Relaxed surfaces of TeSe2As2 (R-3m)

Miller indices refer to the conventional cell with roughly a = 3.8 Å, c = 29.8 Å. A slab's termination, or an adsorbate's site, needn't be the most stable one. Unless it was free, the lattice is the bulk crystal's, which may come from another functional.

A (0001) slab (4 As, 4 Se and 2 Te atoms), relaxed in r2SCAN+D4 with the first 4 atoms held:
10
Lattice="3.8422 0 0 -1.9211 3.3275 0 0 0 31.5277" pbc="T T F"
As 0 0 13.172
As 1.921 1.109 14.454
Se 0 2.218 17.073
Te 0 0 18.785
Se 0 0 7.215
Te 1.921 1.109 8.908
Se 0 2.218 10.626
Se 1.921 1.109 20.495
As 0 2.218 23.098
As 0 0 24.384

A (0001) slab (4 As, 4 Se and 2 Te atoms), relaxed in r2SCAN+D4 with the first 4 atoms held:
10
Lattice="3.8422 0 0 -1.9211 3.3275 0 0 0 31.5277" pbc="T T F"
As 0 0 13.172
As 1.921 1.109 14.454
Se 0 2.218 17.073
Te 0 0 18.785
Se 0 0 7.107
Te 1.921 1.109 8.799
Se 0 2.218 10.511
Se 1.921 1.109 20.495
As 0 2.218 23.152
As 0 0 24.444

A (10-14) slab (20 As, 20 Se and 10 Te atoms), relaxed in r2SCAN+D4 with the first 24 atoms held:
50
Lattice="7.6845 0 0 0 10.8883 0 0 0 29.4536" pbc="T T F"
Se 1.921 3.822 11.497
Se 5.763 3.822 11.497
Se 0 0.245 11.879
Se 3.842 0.245 11.879
As 1.921 7.118 12.456
As 5.763 7.118 12.456
Te 0 2.712 13.207
Te 3.842 2.712 13.207
As 1.921 9.193 13.959
As 5.763 9.193 13.959
Se 0 5.178 14.536
Se 3.842 5.178 14.536
Se 1.921 1.601 14.918
Se 5.763 1.601 14.918
As 0 8.474 15.495
As 3.842 8.474 15.495
Te 1.921 4.068 16.246
Te 5.763 4.068 16.246
As 0 10.549 16.998
As 3.842 10.549 16.998
Se 1.921 6.534 17.575
Se 5.763 6.534 17.575
Se 0 2.957 17.956
Se 3.842 2.957 17.956
Te 7.663 9.507 6.851
As 1.917 6.696 8.086
As 5.741 6.692 8.099
Se 3.874 2.465 8.294
Se 7.642 2.556 8.33
Se 1.963 9.104 8.356
Se 5.679 9.105 8.371
Te 1.907 1.78 9.625
As 3.832 6.007 9.583
As 7.673 6.007 9.604
Te 5.75 1.137 10.292
As 3.842 7.988 11.057
As 7.682 7.999 11.059
As 1.921 9.679 18.397
As 5.766 9.669 18.395
Te 0.013 5.642 19.162
As 5.775 0.772 19.849
Te 3.856 4.999 19.829
As 1.931 0.773 19.871
Se 5.806 4.223 21.124
Se 0.084 8.562 21.082
Se 3.801 8.563 21.097
Se 1.889 4.314 21.16
As 0.022 0.087 21.355
As 3.846 0.084 21.368
Te 5.785 8.161 22.602

A (01-18) slab (12 As, 12 Se and 6 Te atoms), relaxed in r2SCAN+D4 with the first 10 atoms held:
30
Lattice="3.8422 0 0 0 13.3269 0 0 0 28.2398" pbc="T T F"
As 0 0.311 12.095
As 1.921 2.006 12.122
Se 0 4.699 13.038
Te 1.921 6.714 13.35
Se 0 8.73 13.662
As 1.921 11.422 14.578
As 0 13.118 14.605
Se 1.921 2.484 15.521
Te 0 4.499 15.833
Se 1.921 6.514 16.144
As 0 4.862 7.649
As 1.921 6.521 7.731
Se 0 9.607 7.938
Te 1.921 11.721 8.228
Se 0 0.27 8.562
As 1.921 2.484 9.688
As 0 4.123 9.999
Se 1.921 6.936 10.12
Te 0 9.093 10.563
Se 1.921 11.041 11.047
As 0 9.213 16.65
As 1.921 10.83 16.984
Se 0 13.283 18.029
Te 1.921 2.1 18.577
As 1.921 6.69 18.702
Se 0 3.983 18.951
As 0 8.297 18.954
Se 1.921 10.675 20.322
Te 0 12.555 20.552
Se 1.921 1.364 21.09

A (0 1 -1 11) slab (12 As, 12 Se and 6 Te atoms), relaxed in r2SCAN+D4 with the first 10 atoms held:
30
Lattice="3.8422 0 0 1.9211 15.7394 0 0 0 26.0222" pbc="T T F"
Se 3.842 6.324 11.334
As 3.842 15.299 11.813
Te 1.921 8.265 11.96
As 3.842 1.23 12.107
Se 3.842 10.205 12.586
Se 1.921 3.744 13.436
As 1.921 12.72 13.915
Te 3.842 5.685 14.062
As 3.842 14.39 14.209
Se 1.921 7.626 14.688
Se 3.841 11.982 7.018
Te 1.92 14.022 7.949
As 1.921 4.966 8.242
Se 1.92 0.105 8.465
Se 1.92 9.067 8.466
As 3.842 6.5 8.747
Te 3.841 10.78 9.276
As 3.842 2.17 9.828
Se 1.921 12.857 10.231
As 1.921 3.721 10.388
As 3.842 10.228 15.634
Se 3.842 1.093 15.791
As 1.921 11.78 16.195
Te 1.922 3.17 16.747
As 1.921 7.45 17.276
Se 3.843 4.882 17.556
Se 3.843 13.845 17.557
As 3.842 8.984 17.78
Te 1.923 15.667 18.073
Se 1.923 1.968 19.004

A (01-18) slab (24 As, 24 Se and 12 Te atoms), relaxed in r2SCAN+D4 with the first 24 atoms held:
60
Lattice="3.8422 0 0 0 26.6538 0 0 0 29.1826" pbc="T T F"
As 0 0.311 12.095
As 1.921 2.006 12.122
As 0 13.638 12.095
As 1.921 15.333 12.122
Se 0 4.699 13.038
Se 0 18.026 13.038
Te 1.921 6.714 13.35
Te 1.921 20.041 13.35
Se 0 8.73 13.662
Se 0 22.056 13.662
As 1.921 11.422 14.578
As 0 13.118 14.605
As 1.921 24.749 14.578
As 0 26.445 14.605
Se 1.921 2.484 15.521
Se 1.921 15.81 15.521
Te 0 4.499 15.833
Te 0 17.826 15.833
Se 1.921 6.514 16.144
Se 1.921 19.841 16.144
As 0 9.207 17.061
As 1.921 10.902 17.087
As 0 22.534 17.061
As 1.921 24.229 17.087
As 0 18.382 7.684
As 1.921 20.028 7.86
Te 1.921 25.408 7.896
Se 0 9.609 7.997
Se 0 23.237 8.033
Se 0 0.519 8.424
Te 1.921 11.792 8.537
Se 0 13.682 8.687
As 1.921 15.988 9.739
As 1.921 2.948 9.87
Se 1.921 6.98 9.964
As 0 17.631 10.04
Se 1.921 20.447 10.242
As 0 4.511 10.382
Te 0 8.848 10.446
Te 0 22.763 10.645
Se 1.921 11.067 11.011
Se 1.921 24.563 11.257
Se 0 13.304 17.926
Se 0 0.146 18.172
Te 1.921 15.104 18.538
Te 1.921 2.365 18.737
As 1.921 6.702 18.8
Se 0 17.42 18.941
As 1.921 20.235 19.142
Se 0 4.233 19.218
As 0 8.265 19.313
As 0 21.879 19.444
Se 1.921 24.184 20.495
Te 0 26.075 20.646
Se 1.921 10.695 20.759
Se 1.921 1.604 21.185
Se 1.921 14.629 21.15
Te 0 12.459 21.287
As 0 17.839 21.322
As 1.921 19.485 21.498

A (01-18) slab (24 As, 24 Se and 12 Te atoms), relaxed in r2SCAN+D4 with the first 24 atoms held:
60
Lattice="3.8422 0 0 0 26.6538 0 0 0 29.1826" pbc="T T F"
As 0 0.311 12.095
As 1.921 2.006 12.122
As 0 13.638 12.095
As 1.921 15.333 12.122
Se 0 4.699 13.038
Se 0 18.026 13.038
Te 1.921 6.714 13.35
Te 1.921 20.041 13.35
Se 0 8.73 13.662
Se 0 22.056 13.662
As 1.921 11.422 14.578
As 0 13.118 14.605
As 1.921 24.749 14.578
As 0 26.445 14.605
Se 1.921 2.484 15.521
Se 1.921 15.81 15.521
Te 0 4.499 15.833
Te 0 17.826 15.833
Se 1.921 6.514 16.144
Se 1.921 19.841 16.144
As 0 9.207 17.061
As 1.921 10.902 17.087
As 0 22.534 17.061
As 1.921 24.229 17.087
As 0 18.347 7.673
As 1.921 19.994 7.814
Se 0 9.594 8.001
Se 0 23.18 8.051
Te 1.921 25.355 8.06
Se 0 0.511 8.401
Te 1.921 11.772 8.528
Se 0 13.658 8.687
As 1.921 15.978 9.739
As 1.921 2.929 9.874
Se 1.921 6.99 10.012
As 0 17.621 10.043
Se 1.921 20.401 10.208
As 0 4.493 10.358
Te 0 8.862 10.466
Te 0 22.659 10.634
Se 1.921 11.065 11.009
Se 1.921 24.477 11.266
Se 0 13.39 17.917
Se 0 0.148 18.173
Te 1.921 15.208 18.548
Te 1.921 2.351 18.717
As 1.921 6.72 18.825
Se 0 17.466 18.975
As 1.921 20.246 19.14
Se 0 4.223 19.171
As 0 8.284 19.308
As 0 21.889 19.443
Se 1.921 24.209 20.496
Te 0 26.095 20.655
Se 1.921 10.702 20.782
Te 0 12.512 21.122
Se 1.921 14.687 21.132
Se 1.921 1.619 21.182
As 0 17.873 21.369
As 1.921 19.52 21.509
